Relaxed structures from a DFT study of the bcc W(110) / D022 Al3Nb(112) junction

They can include metastable forms and reference structures, such as a clean host or a free molecule. Learned potentials proposed many of the starting structures, and made any amorphous part.

The stack (45 Al, 15 Nb and 60 W atoms), relaxed in r2SCAN under constraints:
120
Lattice="5.4558 0 0 0 15.3741 0 0 0 34" pbc="T T F"
W 0.909 1.281 6.5
W 3.637 1.281 6.5
W 0 3.844 6.5
W 2.728 3.844 6.5
W 1.819 6.406 6.5
W 4.547 6.406 6.5
W 0.909 8.968 6.5
W 3.637 8.968 6.5
W 0 11.531 6.5
W 2.728 11.531 6.5
W 1.819 14.093 6.5
W 4.547 14.093 6.5
W 0 0 8.755
W 2.728 0 8.755
W 1.819 2.562 8.755
W 4.547 2.562 8.755
W 0.909 5.125 8.755
W 3.637 5.125 8.755
W 0 7.687 8.755
W 2.728 7.687 8.755
W 1.819 10.249 8.755
W 4.547 10.249 8.755
W 0.909 12.812 8.755
W 3.637 12.812 8.755
W 0.907 1.285 11.012
W 3.634 1.283 11.018
W 0 3.845 11.015
W 2.729 3.845 11.016
W 1.816 6.409 11.018
W 4.546 6.406 11.019
W 0.915 8.964 11.013
W 3.64 8.964 11.019
W 0.003 11.529 11.01
W 2.727 11.532 11.006
W 1.817 14.094 11.005
W 4.546 14.096 11.013
W 4.549 10.248 13.249
W 0.911 12.817 13.246
W 3.64 12.817 13.243
W 2.72 0.006 13.262
W 1.805 2.568 13.264
W 4.539 2.558 13.265
W 0.915 5.123 13.263
W 3.633 5.123 13.258
W 0.006 7.684 13.284
W 2.74 7.688 13.282
W 1.826 10.249 13.256
W 0.004 15.37 13.258
W 2.751 11.531 15.448
W 3.589 1.244 15.479
W 0.876 1.267 15.528
W 2.717 3.834 15.533
W 5.423 3.839 15.49
W 1.85 6.388 15.531
W 4.596 6.396 15.516
W 0.938 9.035 15.486
W 0.005 11.559 15.492
W 1.822 14.076 15.529
W 4.541 14.109 15.493
W 3.667 8.997 15.592
Al 3.761 12.743 17.649
Al 5.326 0.039 17.749
Al 4.15 2.682 17.682
Al 2.595 0.027 17.754
Nb 1.429 2.589 17.848
Al 5.394 5.178 17.835
Al 3.728 7.638 17.847
Al 2.284 10.204 17.766
Al 5.006 10.218 17.784
Nb 1.032 12.762 17.838
Al 2.628 5.209 17.866
Nb 0.994 7.686 17.892
Al 1.172 1.1 20.097
Nb 3.897 1.139 20.07
Al 2.573 3.699 20.144
Al 5.296 3.693 20.141
Al 2.451 8.817 20.138
Al 5.171 8.806 20.136
Al 1.08 11.337 20.115
Nb 3.812 11.378 20.108
Al 2.473 13.916 20.087
Al 5.194 13.943 20.087
Al 1.146 6.227 20.151
Nb 3.873 6.237 20.154
Al 2.509 2.219 22.411
Al 5.239 2.221 22.405
Nb 1.151 4.785 22.417
Al 3.88 4.786 22.433
Al 2.498 7.36 22.426
Al 5.232 7.358 22.426
Nb 1.116 9.915 22.41
Al 3.842 9.927 22.418
Al 2.479 12.482 22.4
Al 5.211 12.484 22.402
Nb 1.132 15.042 22.391
Al 3.861 15.039 22.391
Al 2.495 0.78 24.705
Al 5.227 0.78 24.705
Al 1.133 3.342 24.705
Nb 3.861 3.342 24.705
Al 2.495 5.905 24.705
Al 5.227 5.905 24.705
Al 1.133 8.467 24.705
Nb 3.861 8.467 24.705
Al 2.495 11.029 24.705
Al 5.227 11.029 24.705
Al 1.133 13.592 24.705
Nb 3.861 13.592 24.705
Nb 1.133 1.878 26.99
Al 3.861 1.878 26.99
Al 2.499 4.441 26.99
Al 5.223 4.441 26.99
Nb 1.133 7.003 26.99
Al 3.861 7.003 26.99
Al 2.499 9.565 26.99
Al 5.223 9.565 26.99
Nb 1.133 12.128 26.99
Al 3.861 12.128 26.99
Al 2.499 14.69 26.99
Al 5.223 14.69 26.99

The stack (45 Al, 15 Nb and 60 W atoms), relaxed in r2SCAN under constraints:
120
Lattice="5.4558 0 0 0 15.3741 0 0 0 34" pbc="T T F"
W 0.909 1.281 6.5
W 3.637 1.281 6.5
W 0 3.844 6.5
W 2.728 3.844 6.5
W 1.819 6.406 6.5
W 4.547 6.406 6.5
W 0.909 8.968 6.5
W 3.637 8.968 6.5
W 0 11.531 6.5
W 2.728 11.531 6.5
W 1.819 14.093 6.5
W 4.547 14.093 6.5
W 0 0 8.755
W 2.728 0 8.755
W 1.819 2.562 8.755
W 4.547 2.562 8.755
W 0.909 5.125 8.755
W 3.637 5.125 8.755
W 0 7.687 8.755
W 2.728 7.687 8.755
W 1.819 10.249 8.755
W 4.547 10.249 8.755
W 0.909 12.812 8.755
W 3.637 12.812 8.755
W 0.912 1.28 11.019
W 3.639 1.278 11.012
W 2.729 3.844 11.005
W 5.455 3.841 11.013
W 1.817 6.406 11.006
W 4.542 6.409 11.01
W 0.905 8.973 11.019
W 3.63 8.973 11.013
W 0 11.531 11.019
W 2.729 11.529 11.018
W 1.817 14.093 11.016
W 4.546 14.092 11.016
W 0.907 5.12 13.244
W 3.635 5.12 13.247
W 0.008 0.004 13.267
W 1.827 2.557 13.263
W 4.543 2.567 13.259
W 2.72 7.688 13.257
W 5.452 7.689 13.25
W 1.805 10.249 13.282
W 4.54 10.253 13.284
W 0.913 12.814 13.257
W 3.631 12.814 13.264
W 2.742 15.369 13.265
W 1.796 6.406 15.449
W 0.959 1.318 15.48
W 3.672 1.296 15.529
W 0.007 3.828 15.494
W 2.726 3.861 15.53
W 4.542 6.378 15.494
W 3.608 8.904 15.486
W 2.696 11.548 15.53
W 5.406 11.539 15.515
W 1.831 14.101 15.535
W 4.58 14.097 15.492
W 0.879 8.94 15.592
Al 0.79 5.193 17.65
Al 4.681 2.523 17.75
Al 0.402 15.253 17.684
Al 1.956 2.534 17.756
Nb 3.519 5.174 17.838
Al 2.269 7.734 17.766
Al 5.003 7.72 17.784
Al 0.831 10.305 17.845
Al 4.623 12.758 17.838
Nb 3.123 15.348 17.849
Nb 3.564 10.252 17.891
Al 1.933 12.729 17.869
Nb 0.657 1.424 20.071
Al 3.381 1.463 20.098
Al 2.08 4.021 20.088
Al 4.815 3.994 20.088
Nb 0.743 6.559 20.108
Al 3.474 6.6 20.115
Al 2.104 9.12 20.137
Al 4.841 9.131 20.136
Al 1.981 14.238 20.146
Al 4.713 14.243 20.142
Nb 0.683 11.699 20.155
Al 3.41 11.709 20.152
Al 2.045 0.344 22.413
Al 4.771 0.341 22.407
Al 0.694 2.898 22.393
Nb 3.423 2.894 22.392
Al 2.076 5.454 22.401
Al 4.8 5.453 22.404
Al 0.713 8.009 22.419
Nb 3.439 8.022 22.41
Al 2.058 10.576 22.428
Al 4.78 10.578 22.428
Al 0.675 13.15 22.435
Nb 3.404 13.152 22.419
Al 2.06 1.782 24.707
Al 4.784 1.782 24.707
Nb 0.694 4.345 24.707
Al 3.422 4.345 24.707
Al 2.06 6.907 24.707
Al 4.784 6.907 24.707
Nb 0.694 9.469 24.707
Al 3.422 9.469 24.707
Al 2.06 12.032 24.707
Al 4.784 12.032 24.707
Nb 0.694 14.594 24.707
Al 3.422 14.594 24.707
Al 0.694 0.684 26.992
Nb 3.422 0.684 26.992
Al 2.056 3.246 26.992
Al 4.788 3.246 26.992
Al 0.694 5.809 26.992
Nb 3.422 5.809 26.992
Al 2.056 8.371 26.992
Al 4.788 8.371 26.992
Al 0.694 10.933 26.992
Nb 3.422 10.933 26.992
Al 2.056 13.496 26.992
Al 4.788 13.496 26.992

The stack (45 Al, 15 Nb and 60 W atoms), relaxed in r2SCAN under constraints:
120
Lattice="5.4558 0 0 0 15.3741 0 0 0 34" pbc="T T F"
W 0.909 1.281 6.5
W 3.637 1.281 6.5
W 0 3.844 6.5
W 2.728 3.844 6.5
W 1.819 6.406 6.5
W 4.547 6.406 6.5
W 0.909 8.968 6.5
W 3.637 8.968 6.5
W 0 11.531 6.5
W 2.728 11.531 6.5
W 1.819 14.093 6.5
W 4.547 14.093 6.5
W 0 0 8.755
W 2.728 0 8.755
W 1.819 2.562 8.755
W 4.547 2.562 8.755
W 0.909 5.125 8.755
W 3.637 5.125 8.755
W 0 7.687 8.755
W 2.728 7.687 8.755
W 1.819 10.249 8.755
W 4.547 10.249 8.755
W 0.909 12.812 8.755
W 3.637 12.812 8.755
W 0.909 1.278 11.014
W 3.639 1.281 11.005
W 2.727 3.843 11.007
W 5.452 3.846 11.01
W 1.815 6.41 11.018
W 4.54 6.41 11.014
W 0.909 8.969 11.02
W 3.639 8.966 11.017
W 2.727 11.531 11.017
W 5.455 11.53 11.015
W 1.821 14.092 11.018
W 4.549 14.089 11.013
W 1.816 2.558 13.244
W 4.545 2.558 13.247
W 5.453 0.004 13.259
W 0.905 5.127 13.25
W 3.629 5.125 13.256
W 2.714 7.686 13.281
W 5.448 7.691 13.283
W 1.822 10.252 13.258
W 4.54 10.252 13.263
W 0.917 12.816 13.267
W 3.65 12.807 13.266
W 2.736 15.369 13.263
W 2.706 3.844 15.448
W 0.917 1.266 15.494
W 3.636 1.299 15.53
W 5.451 3.816 15.495
W 4.517 6.342 15.488
W 0.859 8.977 15.515
W 3.603 8.985 15.53
W 0.033 11.535 15.493
W 2.74 11.539 15.536
W 1.869 14.131 15.481
W 4.582 14.11 15.53
W 1.787 6.378 15.591
Al 1.702 2.632 17.65
Al 1.317 12.693 17.685
Nb 4.431 2.613 17.839
Al 0.459 5.158 17.785
Al 3.18 5.172 17.766
Al 1.749 7.746 17.839
Al 0.092 10.197 17.839
Al 0.137 15.336 17.75
Al 2.867 15.347 17.756
Nb 4.482 7.691 17.891
Al 2.858 10.169 17.87
Nb 4.039 12.788 17.85
Al 0.274 1.433 20.088
Al 2.995 1.46 20.088
Nb 1.658 3.998 20.108
Al 4.389 4.039 20.115
Al 0.302 6.569 20.136
Al 3.021 6.56 20.137
Al 0.174 11.682 20.143
Al 2.897 11.677 20.147
Nb 1.571 14.238 20.072
Al 4.296 14.276 20.099
Nb 1.6 9.138 20.154
Al 4.327 9.148 20.151
Al 1.609 0.337 22.393
Nb 4.338 0.333 22.393
Al 0.26 2.892 22.404
Al 2.991 2.894 22.401
Al 1.628 5.448 22.419
Nb 4.355 5.461 22.411
Al 0.24 8.017 22.428
Al 2.974 8.015 22.428
Al 1.591 10.589 22.435
Nb 4.32 10.591 22.419
Al 0.231 13.154 22.407
Al 2.96 13.157 22.414
Nb 1.609 1.783 24.707
Al 4.337 1.783 24.707
Al 0.244 4.346 24.707
Al 2.975 4.346 24.707
Nb 1.609 6.908 24.707
Al 4.337 6.908 24.707
Al 0.244 9.47 24.707
Al 2.975 9.47 24.707
Nb 1.609 12.033 24.707
Al 4.337 12.033 24.707
Al 0.244 14.595 24.707
Al 2.975 14.595 24.707
Al 0.248 0.685 26.993
Al 2.971 0.685 26.993
Al 1.609 3.248 26.993
Nb 4.337 3.248 26.993
Al 0.248 5.81 26.993
Al 2.971 5.81 26.993
Al 1.609 8.372 26.993
Nb 4.337 8.372 26.993
Al 0.248 10.935 26.993
Al 2.971 10.935 26.993
Al 1.609 13.497 26.993
Nb 4.337 13.497 26.993

One of the parted halves (60 W atoms), relaxed in r2SCAN with the first 24 atoms held:
60
Lattice="5.4558 0 0 0 15.3741 0 0 0 34" pbc="T T F"
W 0.909 1.281 6.5
W 3.637 1.281 6.5
W 0 3.844 6.5
W 2.728 3.844 6.5
W 1.819 6.406 6.5
W 4.547 6.406 6.5
W 0.909 8.968 6.5
W 3.637 8.968 6.5
W 0 11.531 6.5
W 2.728 11.531 6.5
W 1.819 14.093 6.5
W 4.547 14.093 6.5
W 0 0 8.755
W 2.728 0 8.755
W 1.819 2.562 8.755
W 4.547 2.562 8.755
W 0.909 5.125 8.755
W 3.637 5.125 8.755
W 0 7.687 8.755
W 2.728 7.687 8.755
W 1.819 10.249 8.755
W 4.547 10.249 8.755
W 0.909 12.812 8.755
W 3.637 12.812 8.755
W 0.909 1.281 11.012
W 3.637 1.281 11.012
W 0 3.843 11.012
W 2.728 3.843 11.012
W 1.819 6.405 11.012
W 4.546 6.406 11.012
W 0.909 8.968 11.012
W 3.637 8.968 11.012
W 0 11.53 11.012
W 2.728 11.53 11.012
W 1.819 14.092 11.012
W 4.547 14.093 11.012
W 0 -0.001 13.27
W 2.728 -0.001 13.27
W 1.819 2.562 13.27
W 4.547 2.562 13.27
W 0.909 5.124 13.27
W 3.637 5.124 13.27
W 0 7.687 13.27
W 2.728 7.687 13.27
W 1.818 10.249 13.27
W 4.546 10.249 13.27
W 0.909 12.811 13.27
W 3.637 12.811 13.27
W 0.91 1.28 15.452
W 3.638 1.281 15.452
W 0 3.843 15.452
W 2.727 3.843 15.452
W 1.82 6.406 15.451
W 4.548 6.406 15.452
W 0.909 8.967 15.452
W 3.637 8.967 15.452
W 2.727 11.529 15.452
W 5.455 11.529 15.451
W 1.819 14.092 15.452
W 4.547 14.093 15.452

One of the parted halves (45 Al and 15 Nb atoms), relaxed in r2SCAN with the first 24 atoms held:
60
Lattice="5.4558 0 0 0 15.3741 0 0 0 34" pbc="T T F"
Nb 1.609 1.783 24.707
Al 4.337 1.783 24.707
Al 0.244 4.346 24.707
Al 2.975 4.346 24.707
Nb 1.609 6.908 24.707
Al 4.337 6.908 24.707
Al 0.244 9.47 24.707
Al 2.975 9.47 24.707
Nb 1.609 12.033 24.707
Al 4.337 12.033 24.707
Al 0.244 14.595 24.707
Al 2.975 14.595 24.707
Al 0.248 0.685 26.993
Al 2.971 0.685 26.993
Al 1.609 3.248 26.993
Nb 4.337 3.248 26.993
Al 0.248 5.81 26.993
Al 2.971 5.81 26.993
Al 1.609 8.372 26.993
Nb 4.337 8.372 26.993
Al 0.248 10.935 26.993
Al 2.971 10.935 26.993
Al 1.609 13.497 26.993
Nb 4.337 13.497 26.993
Al 1.612 2.491 17.665
Al 1.609 7.616 17.666
Al 1.608 12.74 17.666
Al 0.199 5.072 17.841
Al 3.026 5.072 17.84
Al 0.194 10.198 17.842
Al 3.021 10.196 17.841
Al 0.195 15.323 17.842
Al 3.022 15.321 17.842
Nb 4.34 2.573 17.919
Nb 4.336 7.698 17.92
Nb 4.336 12.822 17.92
Al 0.245 1.458 20.103
Al 2.976 1.459 20.103
Nb 1.611 4.009 20.112
Al 4.34 4.028 20.142
Al 0.244 6.583 20.103
Al 2.975 6.583 20.103
Nb 1.608 9.134 20.112
Al 4.336 9.153 20.143
Al 0.243 11.708 20.103
Al 2.974 11.708 20.103
Nb 1.609 14.259 20.112
Al 4.336 14.277 20.143
Al 1.609 0.346 22.401
Nb 4.337 0.338 22.425
Al 0.246 2.899 22.411
Al 2.975 2.899 22.411
Al 1.611 5.471 22.4
Nb 4.338 5.463 22.424
Al 0.245 8.024 22.411
Al 2.974 8.023 22.41
Al 1.61 10.594 22.401
Nb 4.337 10.588 22.424
Al 0.245 13.149 22.411
Al 2.973 13.148 22.411
